Relaxed surfaces of Co10GaB3 (Fm-3m)

Miller indices refer to the conventional cell with roughly a = 10.4 Å. A slab's termination, or an adsorbate's site, needn't be the most stable one. Unless it was free, the lattice is the bulk crystal's, which may come from another functional.

A (111) slab (12 B, 40 Co and 4 Ga atoms, net moment 47.4 μB), relaxed in RPBE with the first 39 atoms held:
56
Lattice="7.4267 0 0 -3.7133 6.4317 0 0 0 25.2555" pbc="T T F"
Ga 0 4.288 5.431
Co -1.242 2.154 5.861
Co 1.242 2.154 5.861
Co -2.469 4.279 5.861
Co 2.469 4.279 5.861
Co -1.227 6.431 5.861
Co 1.227 6.431 5.861
Co 3.713 2.144 6.611
B 2.067 1.194 7.48
B 5.359 1.194 7.48
B 3.713 4.044 7.48
Co 0 1.429 7.813
Co -2.475 5.717 7.813
Co 2.475 5.717 7.813
Co -1.823 3.235 8.036
Co 1.823 3.235 8.036
Co 0 6.393 8.036
Co 1.966 1.135 9.505
Co 5.46 1.135 9.505
Co 3.713 4.161 9.505
Co 0 2.854 9.796
Co -1.242 5.005 9.796
Co 1.242 5.005 9.796
B 3.713 0.24 10.138
B 2.065 3.096 10.138
B 5.362 3.096 10.138
Ga 0 0 10.308
Co 3.713 2.144 10.932
Co 2.472 0.007 11.824
Co 4.955 0.007 11.824
Co 1.242 2.137 11.824
Co 6.185 2.137 11.824
Co 2.483 4.288 11.824
Co 4.944 4.288 11.824
Co 0 0 12.716
Ga 3.713 2.144 13.34
B 0 1.904 13.51
B -2.065 5.48 13.51
B 2.065 5.48 13.51
Co -1.25 3.566 13.838
Co 1.25 3.566 13.838
Co 0 5.731 13.838
Co 1.765 1.019 14.139
Co 5.662 1.019 14.139
Co 3.713 4.394 14.139
Co 0 1.989 15.575
Co -1.99 5.437 15.575
Co 1.99 5.437 15.575
Co 3.713 0.686 15.84
Co 2.451 2.873 15.84
Co 4.976 2.873 15.84
B 1.648 0.951 16.168
B 5.779 0.951 16.168
Ga 0 4.288 16.184
B 3.713 4.529 16.168
Co 0 0 16.942

A (111) slab with C added as an adsorbate (12 B, 1 C, 40 Co and 4 Ga atoms, net moment 45.4 μB), relaxed in RPBE with the first 39 atoms held:
57
Lattice="7.4267 0 0 -3.7133 6.4317 0 0 0 25.2555" pbc="T T F"
Co 0 0 5.812
B 1.65 0.953 6.586
B 5.777 0.953 6.586
Ga 0 4.288 6.56
B 3.713 4.527 6.586
Co 3.713 0.687 6.913
Co 2.451 2.873 6.913
Co 4.975 2.873 6.913
Co 0 1.99 7.177
Co -1.99 5.437 7.177
Co 1.99 5.437 7.177
Co 1.764 1.019 8.615
Co 5.663 1.019 8.615
Co 3.713 4.395 8.615
Co -1.242 3.571 8.904
Co 1.242 3.571 8.904
Co 0 5.721 8.904
B 0 1.904 9.246
B -2.065 5.48 9.246
B 2.065 5.48 9.246
Ga 3.713 2.144 9.416
Co 0 0 10.039
Co 2.472 0.007 10.932
Co 4.955 0.007 10.932
Co 1.242 2.137 10.932
Co 6.185 2.137 10.932
Co 2.483 4.288 10.932
Co 4.944 4.288 10.932
Co 3.713 2.144 11.824
Ga 0 0 12.448
B 3.713 0.24 12.617
B 2.065 3.096 12.617
B 5.362 3.096 12.617
Co 0 2.854 12.959
Co -1.242 5.005 12.959
Co 1.242 5.005 12.959
Co 1.966 1.135 13.25
Co 5.46 1.135 13.25
Co 3.713 4.161 13.25
Co -1.823 3.259 14.718
Co 1.823 3.26 14.718
Co 3.713 0.104 14.79
Co -2.487 5.7 14.849
Co 2.486 5.7 14.849
Co 0 1.41 15.082
B 2.125 1.276 15.269
B 5.302 1.276 15.269
B 3.713 4 15.256
Co 3.713 2.178 16.243
Ga 0 4.883 16.762
Co -1.187 2.601 16.936
Co 1.187 2.601 16.935
Co -2.544 4.457 16.88
Co 2.545 4.457 16.88
Co 1.685 0.315 16.951
Co 5.742 0.315 16.951
C 0 1.078 17.292

A (111) slab (12 B, 40 Co and 4 Ga atoms, net moment 47.5 μB), relaxed in RPBE with the first 39 atoms held:
56
Lattice="7.4267 0 0 -3.7133 6.4317 0 0 0 25.2555" pbc="T T F"
Co 0 0 5.812
B 1.65 0.953 6.586
B 5.777 0.953 6.586
Ga 0 4.288 6.56
B 3.713 4.527 6.586
Co 3.713 0.687 6.913
Co 2.451 2.873 6.913
Co 4.975 2.873 6.913
Co 0 1.99 7.177
Co -1.99 5.437 7.177
Co 1.99 5.437 7.177
Co 1.764 1.019 8.615
Co 5.663 1.019 8.615
Co 3.713 4.395 8.615
Co -1.242 3.571 8.904
Co 1.242 3.571 8.904
Co 0 5.721 8.904
B 0 1.904 9.246
B -2.065 5.48 9.246
B 2.065 5.48 9.246
Ga 3.713 2.144 9.416
Co 0 0 10.039
Co 2.472 0.007 10.932
Co 4.955 0.007 10.932
Co 1.242 2.137 10.932
Co 6.185 2.137 10.932
Co 2.483 4.288 10.932
Co 4.944 4.288 10.932
Co 3.713 2.144 11.824
Ga 0 0 12.448
B 3.713 0.24 12.617
B 2.065 3.096 12.617
B 5.362 3.096 12.617
Co 0 2.854 12.959
Co -1.242 5.005 12.959
Co 1.242 5.005 12.959
Co 1.966 1.135 13.25
Co 5.46 1.135 13.25
Co 3.713 4.161 13.25
Co -1.824 3.234 14.717
Co 1.824 3.234 14.717
Co 0 6.399 14.718
Co 0 1.43 14.941
Co -2.475 5.716 14.939
Co 2.475 5.716 14.94
B 2.066 1.196 15.275
B 5.36 1.196 15.275
B 3.713 4.043 15.274
Co 3.713 2.144 16.147
Co 2.485 0.005 16.892
Co 4.942 0.005 16.893
Co -1.239 2.158 16.891
Co 1.239 2.158 16.891
Co -2.469 4.285 16.89
Co 2.47 4.285 16.89
Ga 0 4.298 17.334

A (111) slab (12 B, 40 Co and 4 Ga atoms, net moment 55.3 μB), relaxed in r2SCAN with the first 28 atoms held:
56
Lattice="7.3227 0 0 -3.6613 6.3416 0 0 0 25.1116" pbc="T T F"
Ga 3.661 2.114 5.34
Co 2.444 0.023 5.834
Co 4.879 0.023 5.834
Co 1.242 2.105 5.834
Co 6.081 2.105 5.834
Co 2.459 4.214 5.834
Co 4.864 4.214 5.834
Co 0 0 6.594
B 0 1.897 7.447
B -2.018 5.393 7.447
B 2.018 5.393 7.447
Co -1.23 3.517 7.791
Co 1.23 3.517 7.791
Co 0 5.649 7.791
Co 1.869 1.079 8
Co 5.454 1.079 8
Co 3.661 4.184 8
Co 0 2.002 9.457
Co -1.928 5.341 9.457
Co 1.928 5.341 9.457
Co 3.661 0.697 9.735
Co 2.434 2.822 9.735
Co 4.888 2.822 9.735
B 1.603 0.925 10.058
B 5.72 0.925 10.058
B 3.661 4.491 10.058
Ga 0 4.228 10.244
Co 0 0 10.873
Co -1.207 2.123 11.747
Co 1.207 2.123 11.747
Co -2.427 4.235 11.747
Co 2.427 4.235 11.747
Co -1.22 6.325 11.747
Co 1.22 6.325 11.747
Co 0 4.228 12.617
Ga 0 0 13.228
B -1.623 3.29 13.45
B 1.623 3.29 13.45
B 0 6.102 13.45
Co 2.402 1.387 13.753
Co 4.92 1.387 13.753
Co 3.661 3.568 13.753
Co 0 2.212 14.027
Co -1.745 5.235 14.027
Co 1.745 5.235 14.027
Co -1.668 3.265 15.472
Co 1.668 3.265 15.472
Co 0 6.154 15.472
Co 1.264 0.73 15.707
Co 6.059 0.73 15.707
Co 3.661 4.883 15.707
Ga 3.661 2.114 15.982
B 0 2.285 16.056
B -1.682 5.199 16.056
B 1.682 5.199 16.056
Co 0 4.228 16.801

A (111) slab with F added as an adsorbate (12 B, 40 Co, 1 F and 4 Ga atoms, net moment 54.1 μB), relaxed in r2SCAN with the first 28 atoms held:
57
Lattice="7.3227 0 0 -3.6613 6.3416 0 0 0 25.1116" pbc="T T F"
Co 0 4.228 5.831
Ga 3.661 2.114 6.636
B 0 2.286 6.571
B -1.682 5.199 6.571
B 1.682 5.199 6.571
Co 1.264 0.73 6.919
Co 6.059 0.73 6.919
Co 3.661 4.883 6.919
Co -1.67 3.264 7.158
Co 1.67 3.264 7.158
Co 0 6.156 7.158
Co 0 2.213 8.597
Co -1.745 5.235 8.597
Co 1.745 5.235 8.597
Co 2.409 1.391 8.872
Co 4.914 1.391 8.872
Co 3.661 3.56 8.872
B -1.603 3.303 9.192
B 1.603 3.303 9.192
B 0 6.078 9.192
Ga 0 0 9.378
Co 0 4.228 10.006
Co -1.208 2.114 10.873
Co 1.208 2.114 10.873
Co -2.434 4.239 10.873
Co 2.434 4.239 10.873
Co -1.227 6.33 10.873
Co 1.227 6.33 10.873
Co 0 0.002 11.725
Ga 0 4.214 12.379
B 1.599 0.926 12.575
B 5.723 0.926 12.575
B 3.661 4.497 12.563
Co 3.661 0.704 12.887
Co 2.442 2.818 12.876
Co 4.881 2.818 12.876
Co 0 1.973 13.177
Co -1.934 5.353 13.16
Co 1.934 5.353 13.16
Co 1.773 1.014 14.629
Co 5.549 1.014 14.629
Co 3.661 4.31 14.583
Co -1.216 3.534 14.8
Co 1.216 3.534 14.8
Co 0 5.654 14.833
B 0 1.891 15.177
B -2.031 5.399 15.168
B 2.031 5.399 15.168
Ga 3.661 2.112 15.694
Co 3.661 6.323 16.132
Co 2.485 4.144 16.747
Co 4.838 4.144 16.747
Co 1.23 2.092 16.764
Co 6.093 2.092 16.764
Co -1.298 6.308 16.865
Co 1.298 6.308 16.865
F 0 6.213 18.258

A (111) slab (12 B, 40 Co and 4 Ga atoms, net moment 55.3 μB), relaxed in r2SCAN with the first 28 atoms held:
56
Lattice="7.3227 0 0 -3.6613 6.3416 0 0 0 25.1116" pbc="T T F"
Co 0 4.228 5.831
Ga 3.661 2.114 6.636
B 0 2.286 6.571
B -1.682 5.199 6.571
B 1.682 5.199 6.571
Co 1.264 0.73 6.919
Co 6.059 0.73 6.919
Co 3.661 4.883 6.919
Co -1.67 3.264 7.158
Co 1.67 3.264 7.158
Co 0 6.156 7.158
Co 0 2.213 8.597
Co -1.745 5.235 8.597
Co 1.745 5.235 8.597
Co 2.409 1.391 8.872
Co 4.914 1.391 8.872
Co 3.661 3.56 8.872
B -1.603 3.303 9.192
B 1.603 3.303 9.192
B 0 6.078 9.192
Ga 0 0 9.378
Co 0 4.228 10.006
Co -1.208 2.114 10.873
Co 1.208 2.114 10.873
Co -2.434 4.239 10.873
Co 2.434 4.239 10.873
Co -1.227 6.33 10.873
Co 1.227 6.33 10.873
Co 0 0 11.72
Ga 0 4.228 12.403
B 1.607 0.928 12.55
B 5.716 0.928 12.55
B 3.661 4.486 12.549
Co 3.661 0.7 12.873
Co 2.437 2.821 12.873
Co 4.886 2.821 12.873
Co 0 1.947 13.209
Co -1.975 5.368 13.209
Co 1.975 5.368 13.209
Co 1.887 1.089 14.635
Co 5.436 1.089 14.635
Co 3.661 4.163 14.635
Co -1.234 3.516 14.832
Co 1.234 3.516 14.832
Co 0 5.652 14.831
B 0 1.902 15.196
B -2.014 5.391 15.196
B 2.014 5.391 15.196
Co 0 0 16.031
Co 2.446 0.024 16.797
Co 4.877 0.024 16.797
Co 1.243 2.106 16.797
Co 6.08 2.106 16.797
Co 2.459 4.213 16.797
Co 4.864 4.213 16.797
Ga 3.661 2.115 17.283
